Relaxed structures: P63/mmc MoSe2(0001) on P-3m1 AgScSe2(10-10)

8 cells of MoSe2(0001) on 3 of AgScSe2(10-10), with [11-20] along [0001]; the film is strained by +1.7% and −0.4% in the plane and +0.0% along its normal. The learned potential PET-MAD placed the film on the substrate, for up to three pairs of terminations. DFT then relaxed up to 6 Å on each side of the interface, with the rest of the substrate held and the rest of the film rigid, and the same atoms of each slab alone.

The interface (21 Ag, 32 Mo, 21 Sc and 106 Se atoms), relaxed in r2SCAN+rVV10:
180
Lattice="0 6.591 0 -11.6552 0 0 0 0 64" pbc="T T F"
Se -9.712 1.601 7.753
Se -5.827 1.601 7.753
Se -1.942 1.601 7.753
Sc -7.771 2.927 8.936
Sc -3.886 2.927 8.936
Sc -0.001 2.927 8.936
Ag -7.774 6.527 8.993
Ag -3.889 6.527 8.993
Ag -0.004 6.527 8.993
Se -9.715 4.685 9.848
Se -5.83 4.685 9.848
Se -1.944 4.685 9.848
Se -7.77 1.694 11.232
Se -3.885 1.694 11.232
Se 0 1.694 11.232
Sc -9.713 3.292 12.233
Sc -5.828 3.292 12.233
Sc -1.943 3.292 12.233
Ag -9.715 6.482 12.172
Ag -5.83 6.482 12.172
Ag -1.945 6.482 12.172
Se -7.77 4.833 13.345
Se -3.885 4.833 13.345
Se 0 4.833 13.345
Se -9.713 1.758 14.466
Se -5.828 1.758 14.466
Se -1.942 1.758 14.466
Ag -7.77 0 15.588
Ag -3.885 0 15.588
Ag 0 0 15.588
Sc -7.77 3.295 15.588
Sc -3.885 3.295 15.588
Sc 0 3.295 15.588
Se -9.713 4.833 16.709
Se -5.828 4.833 16.709
Se -1.942 4.833 16.709
Se -7.77 1.758 17.831
Se -3.885 1.758 17.831
Se 0 1.758 17.831
Ag -9.713 0 18.953
Ag -5.828 0 18.953
Ag -1.942 0 18.953
Sc -9.713 3.295 18.953
Sc -5.828 3.295 18.953
Sc -1.942 3.295 18.953
Se -7.77 4.833 20.074
Se -3.885 4.833 20.074
Se 0 4.833 20.074
Se -9.713 1.758 21.196
Se -5.828 1.758 21.196
Se -1.942 1.758 21.196
Ag -7.77 0 22.317
Ag -3.885 0 22.317
Ag 0 0 22.317
Sc -7.77 3.295 22.317
Sc -3.885 3.295 22.317
Sc 0 3.295 22.317
Se -9.713 4.833 23.439
Se -5.828 4.833 23.439
Se -1.942 4.833 23.439
Se -7.77 1.758 24.56
Se -3.885 1.758 24.56
Se 0 1.758 24.56
Sc -9.714 3.308 25.651
Sc -5.827 3.311 25.651
Sc -1.943 3.309 25.652
Ag -9.715 0.115 25.784
Ag -5.829 0.124 25.814
Ag -1.942 0.122 25.798
Se -7.773 4.896 26.646
Se -3.882 4.907 26.657
Se -0.002 4.905 26.66
Se -9.717 1.897 28.044
Se -5.824 1.903 28.048
Se -1.943 1.891 28.051
Ag -7.784 0.124 28.93
Sc -11.644 3.649 28.936
Sc -7.772 3.657 28.944
Sc -3.894 3.658 28.936
Ag -3.859 0.122 29.003
Ag -0.016 0.115 29.009
Se -5.842 5.049 30.024
Se -9.705 5.027 30.053
Se -1.938 4.973 30.079
Se -10.901 1.317 33.227
Se -5.048 1.316 33.235
Se -7.967 2.966 33.214
Se -7.963 6.262 33.219
Se -2.155 2.958 33.263
Se -10.915 4.609 33.255
Se -5.029 4.608 33.269
Se -2.157 6.277 33.275
Mo -8.952 1.316 34.868
Mo -3.132 1.321 34.922
Mo -6.037 2.963 34.886
Mo -0.214 2.958 34.902
Mo -8.953 4.614 34.866
Mo -3.114 4.615 34.919
Mo -6.036 6.258 34.886
Mo -0.213 6.264 34.9
Se -10.872 1.315 36.538
Se -5.079 1.316 36.547
Se -7.98 2.966 36.519
Se -10.877 4.612 36.538
Se -5.068 4.611 36.548
Se -7.979 6.258 36.52
Se -2.14 2.964 36.565
Se -2.14 6.265 36.566
Se -8.947 1.315 39.728
Se -3.119 1.315 39.728
Se -6.033 2.962 39.728
Se -0.205 2.962 39.728
Se -8.947 4.61 39.728
Se -3.119 4.61 39.728
Se -6.033 6.258 39.728
Se -0.205 6.258 39.728
Mo -10.883 1.315 41.382
Mo -5.055 1.315 41.382
Mo -7.969 2.962 41.382
Mo -2.141 2.962 41.382
Mo -10.883 4.61 41.382
Mo -5.055 4.61 41.382
Mo -7.969 6.258 41.382
Mo -2.141 6.258 41.382
Se -8.948 1.315 43.035
Se -3.12 1.315 43.035
Se -6.034 2.963 43.035
Se -0.206 2.963 43.035
Se -8.948 4.611 43.035
Se -3.12 4.611 43.035
Se -6.034 6.258 43.035
Se -0.206 6.258 43.035
Se -10.882 1.316 46.284
Se -5.055 1.316 46.284
Se -7.968 2.963 46.284
Se -2.141 2.963 46.284
Se -10.882 4.611 46.284
Se -5.055 4.611 46.284
Se -7.968 6.259 46.284
Se -2.141 6.259 46.284
Mo -8.947 1.315 47.937
Mo -3.119 1.315 47.937
Mo -6.033 2.963 47.937
Mo -0.205 2.963 47.937
Mo -8.947 4.611 47.937
Mo -3.119 4.611 47.937
Mo -6.033 6.258 47.937
Mo -0.205 6.258 47.937
Se -10.882 1.314 49.59
Se -5.054 1.314 49.59
Se -7.968 2.962 49.59
Se -2.14 2.962 49.59
Se -10.882 4.61 49.59
Se -5.054 4.61 49.59
Se -7.968 6.258 49.59
Se -2.14 6.258 49.59
Se -8.955 1.316 52.88
Se -3.128 1.316 52.88
Se -6.042 2.963 52.88
Se -0.214 2.963 52.88
Se -8.955 4.611 52.88
Se -3.128 4.611 52.88
Se -6.042 6.259 52.88
Se -0.214 6.259 52.88
Mo -10.891 1.316 54.523
Mo -5.063 1.316 54.523
Mo -7.977 2.964 54.523
Mo -2.149 2.964 54.523
Mo -10.891 4.612 54.523
Mo -5.063 4.612 54.523
Mo -7.977 6.26 54.523
Mo -2.149 6.26 54.523
Se -8.955 1.317 56.171
Se -3.127 1.317 56.171
Se -6.041 2.965 56.171
Se -0.213 2.965 56.171
Se -8.955 4.613 56.171
Se -3.127 4.613 56.171
Se -6.041 6.26 56.171
Se -0.213 6.26 56.171

The strained slab of P63/mmc MoSe2(0001) alone (32 Mo and 64 Se atoms), relaxed in r2SCAN+rVV10:
96
Lattice="0 6.591 0 -11.6552 0 0 0 0 38.4" pbc="T T F"
Se -10.894 1.317 7.707
Se -5.067 1.317 7.707
Se -7.981 2.965 7.707
Se -2.153 2.965 7.707
Se -10.894 4.613 7.707
Se -5.067 4.613 7.707
Se -7.981 6.261 7.707
Se -2.153 6.26 7.707
Mo -8.959 1.317 9.356
Mo -3.131 1.317 9.356
Mo -6.045 2.965 9.355
Mo -0.217 2.965 9.356
Mo -8.959 4.613 9.356
Mo -3.131 4.613 9.356
Mo -6.045 6.26 9.356
Mo -0.217 6.26 9.356
Se -10.894 1.317 11.006
Se -5.067 1.317 11.006
Se -7.98 2.965 11.006
Se -2.153 2.965 11.006
Se -10.894 4.613 11.006
Se -5.067 4.612 11.006
Se -7.98 6.26 11.006
Se -2.153 6.26 11.006
Se -8.979 1.305 14.274
Se -3.151 1.305 14.274
Se -6.065 2.953 14.274
Se -0.237 2.953 14.274
Se -8.979 4.6 14.274
Se -3.151 4.6 14.274
Se -6.065 6.248 14.274
Se -0.237 6.248 14.274
Mo -10.915 1.305 15.928
Mo -5.087 1.305 15.928
Mo -8.001 2.953 15.928
Mo -2.173 2.953 15.928
Mo -10.915 4.6 15.928
Mo -5.087 4.6 15.928
Mo -8.001 6.248 15.928
Mo -2.173 6.248 15.928
Se -8.98 1.305 17.581
Se -3.152 1.305 17.581
Se -6.066 2.953 17.581
Se -0.238 2.953 17.581
Se -8.98 4.601 17.581
Se -3.152 4.601 17.581
Se -6.066 6.248 17.581
Se -0.238 6.248 17.581
Se -10.914 1.306 20.83
Se -5.087 1.306 20.83
Se -8 2.954 20.83
Se -2.173 2.954 20.83
Se -10.914 4.601 20.83
Se -5.087 4.601 20.83
Se -8 6.249 20.83
Se -2.173 6.249 20.83
Mo -8.979 1.305 22.482
Mo -3.151 1.305 22.482
Mo -6.065 2.953 22.482
Mo -0.237 2.953 22.482
Mo -8.979 4.601 22.482
Mo -3.151 4.601 22.482
Mo -6.065 6.248 22.482
Mo -0.237 6.248 22.482
Se -10.913 1.304 24.136
Se -5.086 1.304 24.136
Se -8 2.952 24.136
Se -2.172 2.952 24.136
Se -10.913 4.6 24.136
Se -5.086 4.6 24.136
Se -8 6.248 24.136
Se -2.172 6.248 24.136
Se -8.987 1.306 27.426
Se -3.16 1.306 27.426
Se -6.073 2.953 27.426
Se -0.246 2.953 27.426
Se -8.987 4.601 27.426
Se -3.16 4.601 27.426
Se -6.073 6.249 27.426
Se -0.246 6.249 27.426
Mo -10.922 1.306 29.069
Mo -5.095 1.306 29.069
Mo -8.009 2.954 29.069
Mo -2.181 2.954 29.069
Mo -10.922 4.602 29.069
Mo -5.095 4.602 29.069
Mo -8.009 6.25 29.069
Mo -2.181 6.25 29.069
Se -8.986 1.307 30.717
Se -3.159 1.307 30.717
Se -6.073 2.955 30.717
Se -0.245 2.955 30.717
Se -8.986 4.603 30.717
Se -3.159 4.603 30.717
Se -6.073 6.25 30.717
Se -0.245 6.25 30.717
